Relaxed surfaces of Mg2TeSe (I-42d)

Miller indices refer to the conventional cell with roughly a = 6.1 Å, c = 12.2 Å. A slab's termination, or an adsorbate's site, needn't be the most stable one. Unless it was free, the lattice is the bulk crystal's, which may come from another functional.

A (110) slab (12 Mg, 6 Se and 6 Te atoms), relaxed in r2SCAN+rVV10:
24
Lattice="7.4613 0 0 -2.4579 7.0448 0 0 0 25.3555" pbc="T T F"
Te 2.569 3.453 6.88
Se -2.429 7.037 7.038
Mg 2.812 6.058 7.531
Mg 0.197 2.396 7.67
Mg -1.357 6.124 9.145
Mg 3.696 2.822 9.329
Se 6.174 3.562 9.371
Te 3.657 0.057 9.456
Te 7.414 0.035 11.526
Mg -0.016 2.806 11.495
Se 2.446 3.565 11.493
Mg 2.374 6.121 11.779
Mg 3.603 2.598 13.577
Te 6.185 3.557 13.829
Se 3.675 0.042 13.862
Mg -1.244 6.328 13.861
Te 2.428 3.579 15.899
Se 7.403 0.04 15.985
Mg 2.467 6.344 16.027
Mg -0.128 2.601 16.211
Mg -1.032 5.918 17.685
Mg 4.04 2.535 17.824
Se -1.2 3.515 18.317
Te 1.34 6.976 18.475

A (102) slab (20 Mg, 10 Se and 10 Te atoms), relaxed in r2SCAN+rVV10:
40
Lattice="6.1099 0 0 0 17.2437 0 0 0 23.1758" pbc="T T F"
Te 0.02 12.869 6.832
Te 0.086 17.222 6.851
Se 0.08 4.365 7.173
Se 0.025 8.641 7.153
Mg 4.927 2.262 7.523
Mg 4.734 15.068 7.56
Mg 5.013 6.489 7.659
Mg 4.818 10.673 7.702
Mg 1.504 12.918 9.173
Mg 1.38 8.74 9.293
Se 2.945 15.058 9.349
Mg 1.375 17.108 9.307
Te 2.963 2.129 9.401
Mg 1.256 4.309 9.426
Te 2.953 6.48 9.44
Se 2.933 10.785 9.387
Mg 4.463 15.185 11.431
Te 6.034 12.901 11.487
Se 6.054 17.217 11.493
Mg 4.656 2.137 11.588
Mg 4.266 10.758 11.588
Se 6.054 4.299 11.683
Mg 4.463 6.332 11.745
Te 6.034 8.615 11.689
Te 2.953 15.037 13.735
Mg 1.256 17.208 13.75
Te 2.963 2.144 13.774
Se 2.945 6.458 13.827
Se 2.933 10.732 13.789
Mg 1.375 4.409 13.869
Mg 1.38 12.777 13.883
Mg 1.504 8.599 14.003
Mg 4.818 10.843 15.474
Mg 5.013 15.028 15.516
Mg 4.734 6.449 15.616
Mg 4.927 2.011 15.653
Se 0.025 12.875 16.023
Se 0.08 17.152 16.003
Te 0.086 4.294 16.325
Te 0.02 8.648 16.344

A (101) slab (24 Mg, 12 Se and 12 Te atoms), relaxed in r2SCAN+rVV10 with the first 22 atoms held:
48
Lattice="7.4613 0 0 -2.4579 11.1486 0 0 0 30.7002" pbc="T T F"
Mg 0.057 1.649 11.789
Mg 2.559 7.223 11.789
Te 4.96 1.123 12.62
Te 0 6.697 12.62
Mg 3.788 3.505 13.303
Mg -1.172 9.079 13.303
Te 1.229 2.797 13.985
Te 3.731 8.371 13.985
Mg -0.079 5.058 14.816
Mg 2.423 10.632 14.816
Se 4.96 4.471 15.35
Se 0 10.046 15.35
Mg 1.15 0.976 16.033
Mg 3.652 6.551 16.033
Se 6.189 0.571 16.715
Se 1.229 6.145 16.715
Mg 5.017 2.771 17.249
Mg 0.057 8.346 17.249
Te 2.458 2.245 18.08
Te 4.96 7.82 18.08
Mg 1.286 4.627 18.763
Mg 3.788 10.202 18.763
Te -2.162 10.735 7.024
Te 5.727 6.794 8.101
Mg 3.815 8.755 8.114
Te 3.787 1.55 8.194
Mg 6.509 1.608 8.273
Mg -0.65 9.202 8.901
Mg 2.634 3.524 9.586
Se 1.88 8.748 9.712
Se 0.109 3.335 9.836
Mg 6.165 5.488 10.436
Mg 1.23 11.131 10.5
Se -1.217 10.563 11.173
Se 3.758 5.019 11.265
Te 6.255 3.652 19.582
Te 1.204 9.446 19.582
Mg 5.179 6.162 20.242
Mg 2.124 0.527 20.362
Se 2.668 5.554 20.698
Mg 3.852 3.339 20.945
Se 4.783 10.951 20.984
Mg 1.299 7.505 21.782
Mg 2.45 10.915 22.128
Se -1.073 6.854 22.316
Se 3.176 1.522 22.418
Mg 4.949 8.837 22.481
Te 2.604 8.81 23.825

A (103) slab (32 Mg, 16 Se and 16 Te atoms), relaxed in r2SCAN+rVV10 with the first 22 atoms held:
64
Lattice="11.4163 0 0 3.27 11.7742 0 0 0 27.8355" pbc="T T F"
Se 12.191 2.955 11.806
Se 13.826 8.843 11.806
Mg 3.176 3.702 12.228
Mg 4.811 9.589 12.228
Se 4.848 1.824 12.651
Se 6.483 7.711 12.651
Mg 7.16 2.767 13.165
Mg 8.795 8.654 13.165
Te 8.921 0.693 13.495
Te 10.556 6.58 13.495
Mg 11.411 1.759 13.918
Mg 13.046 7.646 13.918
Te 3.213 5.449 14.34
Te 4.848 11.336 14.34
Mg 4.156 0.431 14.671
Mg 5.791 6.318 14.671
Se 7.286 4.318 15.185
Se 8.921 10.205 15.185
Mg 9.687 5.064 15.607
Mg 11.322 10.951 15.607
Se 11.359 3.186 16.03
Se 12.994 9.074 16.03
Te 1.199 2.224 7.13
Te 3.199 8.731 7.174
Mg 3.44 11.397 7.63
Se 5.56 1.413 8.239
Mg 3.616 2.988 8.183
Se 7.333 7.194 8.312
Mg 5.629 8.95 8.306
Mg 7.763 2.128 9.106
Se 11.442 6.282 9.07
Se 9.657 0.444 9.194
Mg 9.554 7.865 9.186
Mg 2.22 7.452 9.543
Mg 11.851 1.699 9.701
Te 3.898 5.16 9.93
Te 5.509 11.147 10.023
Mg 4.823 0.398 10.445
Mg 6.456 6.183 10.474
Te 8.193 4.086 10.941
Te 9.724 9.992 10.908
Mg 10.831 5.07 11.18
Mg 12.346 10.835 11.267
Mg 3.868 10.007 16.555
Mg 2.207 4.304 16.669
Te 3.996 2.125 16.888
Te 5.644 7.914 16.928
Mg 6.543 3.095 17.387
Mg 8.184 8.871 17.365
Te 8.206 0.868 17.814
Te 9.859 6.685 17.914
Mg 10.924 1.939 18.118
Mg 12.485 7.773 18.306
Se 4.022 11.516 18.607
Mg 3.219 0.222 18.656
Mg 4.815 6.009 18.723
Se 2.364 5.646 18.789
Se 7.923 10.198 19.536
Mg 10.298 10.809 19.547
Se 6.448 4.336 19.585
Mg 8.914 4.691 19.649
Mg 10.143 0.032 20.223
Te 10.599 2.789 20.697
Te 12.272 9.382 20.676

A (001) slab (12 Mg, 6 Se and 6 Te atoms), relaxed in r2SCAN+rVV10:
24
Lattice="6.1099 0 0 0 6.1099 0 0 0 32.5695" pbc="T T F"
Te 5.921 0.189 8.357
Se 3.211 2.877 8.558
Mg 1.084 4.023 8.579
Mg 1.79 1.315 9.998
Mg 4.349 4.64 9.999
Te 0.1 3.088 11.469
Se 3.096 6.068 11.7
Mg 4.679 1.393 13.1
Mg 1.553 4.709 13.195
Se 0.048 0.016 14.721
Te 3.136 3.037 14.711
Mg 1.438 1.527 16.285
Mg 4.799 4.582 16.285
Se 0.048 3.039 17.849
Te 3.136 0.018 17.859
Mg 1.553 4.456 19.375
Mg 4.679 1.662 19.47
Se 3.096 3.097 20.869
Te 0.1 6.077 21.101
Mg 1.79 1.74 22.572
Mg 4.349 4.525 22.571
Se 3.211 0.178 24.012
Mg 1.084 5.142 23.991
Te 5.921 2.866 24.213

A (110) slab (20 Mg, 10 Se and 10 Te atoms), relaxed in r2SCAN+rVV10 with the first 16 atoms held:
40
Lattice="7.4613 0 0 -2.4579 7.0448 0 0 0 33.9962" pbc="T T F"
Mg 3.674 2.546 13.641
Se 3.731 0 13.758
Te -1.229 3.522 13.758
Mg -1.15 6.26 13.875
Mg 2.58 6.26 15.801
Se 0 0 15.918
Te 2.502 3.522 15.918
Mg -0.057 2.546 16.035
Mg -1.286 6.069 17.961
Te 3.731 0 18.078
Se -1.229 3.522 18.078
Mg 3.809 2.737 18.195
Mg 0.079 2.737 20.121
Te 0 0 20.238
Se 2.502 3.522 20.238
Mg 2.445 6.069 20.356
Te 2.653 3.381 6.869
Se -2.347 6.974 7.009
Mg 2.89 5.993 7.48
Mg 0.272 2.333 7.641
Mg -1.288 6.065 9.127
Mg 3.767 2.763 9.333
Se -1.212 3.501 9.341
Te 1.273 7.04 9.395
Mg 0.072 2.738 11.45
Se 2.532 3.495 11.512
Te -2.418 7.015 11.519
Mg 2.455 6.058 11.698
Mg 3.684 2.535 22.298
Te -1.189 3.493 22.477
Mg -1.157 6.26 22.546
Se 1.303 7.017 22.484
Te 2.502 3.518 24.601
Mg 2.538 6.286 24.663
Se -2.441 7.023 24.656
Mg -0.059 2.542 24.869
Mg -0.957 5.855 26.356
Mg 4.119 2.471 26.516
Se -1.118 3.451 26.987
Te 1.424 6.904 27.127

A (102) slab (32 Mg, 16 Se and 16 Te atoms), relaxed in r2SCAN+rVV10 with the first 18 atoms held:
64
Lattice="6.1099 0 0 0 17.2437 0 0 0 29.6421" pbc="T T F"
Mg 4.582 6.33 11.705
Mg 1.527 4.4 13.626
Te 3.055 2.127 13.743
Se 3.055 6.438 13.743
Mg 1.693 8.593 13.743
Se 3.055 10.749 13.743
Te 3.055 15.06 13.743
Mg 1.362 17.215 13.743
Mg 1.527 12.787 13.86
Mg 4.582 10.857 15.782
Te 0 4.273 15.899
Mg 4.417 6.429 15.899
Te 0 8.584 15.899
Se 0 12.895 15.899
Mg 4.748 15.05 15.899
Se 0 17.206 15.899
Mg 4.582 2 16.016
Mg 1.527 0.07 17.937
Te 0.135 12.87 6.825
Te 0.2 17.206 6.843
Se 0.129 8.636 7.047
Se 0.174 4.35 7.064
Mg 5.035 2.25 7.484
Mg 5.13 6.482 7.587
Mg 4.84 15.061 7.558
Mg 4.934 10.661 7.661
Mg 1.511 8.734 9.168
Mg 1.62 12.917 9.161
Mg 1.375 4.3 9.298
Mg 1.485 17.098 9.299
Te 3.076 2.118 9.372
Te 3.075 6.469 9.376
Se 3.054 10.784 9.354
Se 3.061 15.054 9.358
Mg 4.574 15.189 11.445
Se 0.034 4.29 11.531
Te 0.023 8.616 11.533
Te 0.051 12.92 11.488
Se 0.056 17.211 11.49
Mg 4.766 2.118 11.569
Mg 4.404 10.785 11.554
Se 3.089 2.111 18.111
Mg 1.711 4.282 18.073
Mg 1.349 12.859 18.088
Te 3.078 15.027 18.109
Se 3.111 6.433 18.152
Mg 1.519 8.455 18.197
Te 3.106 10.723 18.155
Mg 4.43 2.1 20.344
Te 0.021 4.282 20.27
Mg 4.54 6.546 20.343
Se 0.006 8.59 20.285
Se 6.109 12.86 20.288
Te 0.02 17.174 20.266
Mg 4.675 10.727 20.481
Mg 4.566 14.91 20.474
Mg 1.879 12.983 21.981
Mg 1.785 8.583 22.084
Mg 2.075 17.162 22.056
Mg 1.98 4.15 22.158
Se 3.229 2.05 22.578
Se 3.184 15.007 22.595
Te 3.255 6.438 22.799
Te 3.19 10.774 22.817
